Relaxed structures from a DFT study of pyridine adsorbed on fluorinated rutile TiO2(110), with 5.2 terminal F and 5.2 bridging F per nm²

They can include metastable forms and reference structures, such as a clean host or a free molecule. Learned potentials proposed many of the starting structures, and made any amorphous part.

A slab (C5F12H17NO72Ti36), relaxed in r2SCAN+rVV10 with the first 54 atoms held:
143
Lattice="10.9719 0 0 3.3121 10.4601 0 0 0 32" pbc="T T F"
H 0.694 0.504 5
H 3.074 2.247 5
H 5.455 3.991 5
H 7.835 5.734 5
H 10.216 7.477 5
H 12.597 9.221 5
H 6.2 1.511 5.433
O 2.484 1.582 5.391
O 4.865 3.325 5.391
H 8.581 3.255 5.433
H 10.962 4.998 5.433
O 7.245 5.068 5.391
H 2.371 6.741 5.433
O 9.626 6.812 5.391
H 4.751 8.485 5.433
O 12.007 8.555 5.391
H 7.132 10.228 5.433
O 3.415 10.299 5.391
O 6.676 0.872 6.001
O 9.057 2.615 6.001
O 11.438 4.358 6.001
O 2.846 6.102 6.001
O 5.227 7.845 6.001
O 7.608 9.588 6.001
Ti 0 0 7.27
Ti 5.486 0 7.27
O 9.032 0.152 7.27
O 4.321 1.591 7.27
Ti 2.381 1.743 7.27
Ti 7.867 1.743 7.27
O 11.413 1.895 7.27
O 6.701 3.335 7.27
Ti 4.761 3.487 7.27
Ti 10.247 3.487 7.27
O 2.821 3.639 7.27
O 9.082 5.078 7.27
Ti 1.656 5.23 7.27
Ti 7.142 5.23 7.27
O 5.202 5.382 7.27
O 11.463 6.821 7.27
Ti 4.037 6.973 7.27
Ti 9.523 6.973 7.27
O 7.583 7.125 7.27
O 2.871 8.565 7.27
Ti 6.417 8.717 7.27
Ti 11.903 8.717 7.27
O 9.963 8.869 7.27
O 5.252 10.308 7.27
O 6.676 0.872 8.538
O 9.057 2.615 8.538
O 11.438 4.358 8.538
O 2.846 6.102 8.538
O 5.227 7.845 8.538
O 7.608 9.588 8.538
O 2.408 1.727 9.28
O 4.79 3.471 9.283
O 7.167 5.22 9.281
O 9.54 6.964 9.283
O 11.927 8.713 9.282
O 3.335 10.448 9.283
O 4.761 0.998 10.543
O 11.011 2.466 10.508
Ti 3.554 2.591 10.54
Ti 9.07 2.605 10.473
O 2.413 4.206 10.519
Ti 11.444 4.338 10.502
O 9.528 4.494 10.529
O 4.788 5.944 10.508
Ti 2.859 6.088 10.502
O 11.902 6.23 10.538
Ti 5.229 7.827 10.473
O 3.303 7.97 10.529
O 9.554 9.437 10.515
O 8.621 0.726 10.557
Ti 1.178 0.83 10.577
Ti 6.669 0.842 10.562
O 7.144 2.738 10.571
Ti 5.945 4.323 10.582
Ti 8.315 6.071 10.557
O 7.169 7.697 10.557
Ti 10.708 7.802 10.566
Ti 7.636 9.583 10.561
Ti 13.079 9.56 10.562
O 5.697 9.713 10.571
O 2.413 1.737 11.822
O 4.774 3.465 11.824
O 7.157 5.221 11.805
O 9.544 6.986 11.826
O 11.9 8.712 11.824
O 3.329 10.452 11.806
O 9.151 2.642 12.471
O 11.466 4.333 12.511
O 2.874 6.076 12.511
O 5.184 7.771 12.471
O 6.65 0.794 12.567
O 7.701 9.598 12.567
Ti 7.927 1.66 13.504
Ti 6.49 8.641 13.504
O 9.062 0.15 13.729
O 6.748 3.305 13.716
Ti 1.737 5.132 13.663
O 7.589 7.106 13.728
O 5.278 10.264 13.715
O 11.426 1.902 13.78
Ti 10.32 3.396 13.757
O 2.838 3.632 13.758
O 9.13 5.034 13.778
O 5.204 5.38 13.782
O 11.493 6.793 13.762
Ti 4.112 6.885 13.758
O 2.911 8.515 13.779
O 4.388 1.513 13.934
Ti 2.442 1.649 13.858
Ti 4.843 3.408 13.864
Ti 7.199 5.175 13.889
Ti 9.574 6.875 13.867
Ti 11.992 8.645 13.868
Ti 3.358 10.398 13.891
O 9.935 8.922 13.983
Ti 8.871 10.372 14.237
F 6.94 1.073 15.026
F 9.088 2.603 14.966
F 11.478 4.354 15.018
F 2.85 6.07 15.018
F 5.241 7.821 14.966
F 7.347 9.406 15.025
F 2.33 1.745 15.633
F 4.79 3.544 15.639
F 7.157 5.207 15.65
F 9.531 6.876 15.648
F 12.009 8.689 15.649
F 3.344 10.449 15.651
H 4.346 1.561 16.528
N 8.886 10.352 16.492
H 10.107 8.692 16.634
C 4.878 0.841 17.131
C 9.562 9.436 17.191
C 4.838 0.903 18.513
C 9.564 9.441 18.576
H 4.264 1.688 18.985
H 10.126 8.68 19.101
C 8.849 10.418 19.25
H 8.836 10.444 20.332

A slab (C5F12H17NO72Ti36), relaxed in r2SCAN+rVV10 with the first 54 atoms held:
143
Lattice="10.9719 0 0 3.3121 10.4601 0 0 0 32" pbc="T T F"
H 0.694 0.504 5
H 3.074 2.247 5
H 5.455 3.991 5
H 7.835 5.734 5
H 10.216 7.477 5
H 12.597 9.221 5
H 6.2 1.511 5.433
O 2.484 1.582 5.391
O 4.865 3.325 5.391
H 8.581 3.255 5.433
H 10.962 4.998 5.433
O 7.245 5.068 5.391
H 2.371 6.741 5.433
O 9.626 6.812 5.391
H 4.751 8.485 5.433
O 12.007 8.555 5.391
H 7.132 10.228 5.433
O 3.415 10.299 5.391
O 6.676 0.872 6.001
O 9.057 2.615 6.001
O 11.438 4.358 6.001
O 2.846 6.102 6.001
O 5.227 7.845 6.001
O 7.608 9.588 6.001
Ti 0 0 7.27
Ti 5.486 0 7.27
O 9.032 0.152 7.27
O 4.321 1.591 7.27
Ti 2.381 1.743 7.27
Ti 7.867 1.743 7.27
O 11.413 1.895 7.27
O 6.701 3.335 7.27
Ti 4.761 3.487 7.27
Ti 10.247 3.487 7.27
O 2.821 3.639 7.27
O 9.082 5.078 7.27
Ti 1.656 5.23 7.27
Ti 7.142 5.23 7.27
O 5.202 5.382 7.27
O 11.463 6.821 7.27
Ti 4.037 6.973 7.27
Ti 9.523 6.973 7.27
O 7.583 7.125 7.27
O 2.871 8.565 7.27
Ti 6.417 8.717 7.27
Ti 11.903 8.717 7.27
O 9.963 8.869 7.27
O 5.252 10.308 7.27
O 6.676 0.872 8.538
O 9.057 2.615 8.538
O 11.438 4.358 8.538
O 2.846 6.102 8.538
O 5.227 7.845 8.538
O 7.608 9.588 8.538
O 2.406 1.734 9.283
O 4.785 3.478 9.282
O 7.166 5.22 9.283
O 9.547 6.965 9.282
O 11.928 8.707 9.283
O 3.335 10.451 9.283
O 8.62 0.723 10.53
Ti 6.678 0.853 10.494
O 4.76 0.998 10.545
O 11 2.465 10.53
Ti 9.059 2.597 10.495
O 7.141 2.741 10.544
O 2.409 4.209 10.53
Ti 11.441 4.339 10.493
O 9.522 4.485 10.544
O 4.79 5.952 10.529
Ti 2.849 6.084 10.496
O 11.902 6.228 10.545
O 7.171 7.695 10.529
Ti 5.23 7.826 10.496
O 3.311 7.972 10.545
O 9.551 9.439 10.531
Ti 7.609 9.569 10.495
O 5.692 9.715 10.544
Ti 1.159 0.826 10.577
Ti 3.539 2.569 10.571
Ti 5.921 4.313 10.57
Ti 8.301 6.055 10.578
Ti 10.68 7.798 10.57
Ti 13.065 9.544 10.57
O 2.394 1.736 11.825
O 4.779 3.477 11.823
O 7.156 5.224 11.825
O 9.54 6.961 11.824
O 11.919 8.71 11.824
O 3.331 10.449 11.825
O 6.697 0.852 12.519
O 9.079 2.599 12.519
O 11.458 4.339 12.52
O 2.87 6.083 12.518
O 5.25 7.826 12.522
O 7.623 9.567 12.52
Ti 7.934 1.66 13.708
Ti 10.313 3.406 13.708
Ti 1.726 5.148 13.707
Ti 4.107 6.892 13.718
Ti 6.482 8.634 13.719
Ti 8.863 10.375 13.705
O 9.037 0.169 13.769
O 4.356 1.545 13.79
O 11.413 1.906 13.783
O 6.745 3.294 13.789
O 2.827 3.652 13.785
O 9.121 5.036 13.802
O 5.201 5.389 13.791
O 11.504 6.782 13.802
O 7.585 7.135 13.79
O 2.908 8.523 13.808
O 9.956 8.875 13.77
O 5.291 10.268 13.808
Ti 2.438 1.673 13.902
Ti 4.822 3.412 13.89
Ti 7.201 5.158 13.904
Ti 9.58 6.904 13.903
Ti 11.962 8.645 13.885
Ti 3.369 10.391 13.905
F 6.697 0.852 15.016
F 9.077 2.597 15.02
F 11.457 4.34 15.019
F 2.863 6.084 15.004
F 5.248 7.828 15.018
F 7.631 9.573 15.021
F 11.864 8.781 15.641
F 10.959 0.017 15.662
F 2.379 1.773 15.66
F 4.792 3.456 15.652
F 7.139 5.233 15.662
F 9.536 6.983 15.662
H 5.062 5.189 17.732
N 3.92 6.902 17.728
H 13.602 8.507 17.698
C 4.05 5.578 17.773
C 12.518 6.646 17.833
H 11.543 7.117 17.837
C 2.696 7.425 17.754
H 3.116 3.646 17.872
H 11.784 4.626 17.949
C 2.96 4.717 17.853
C 1.686 5.266 17.888
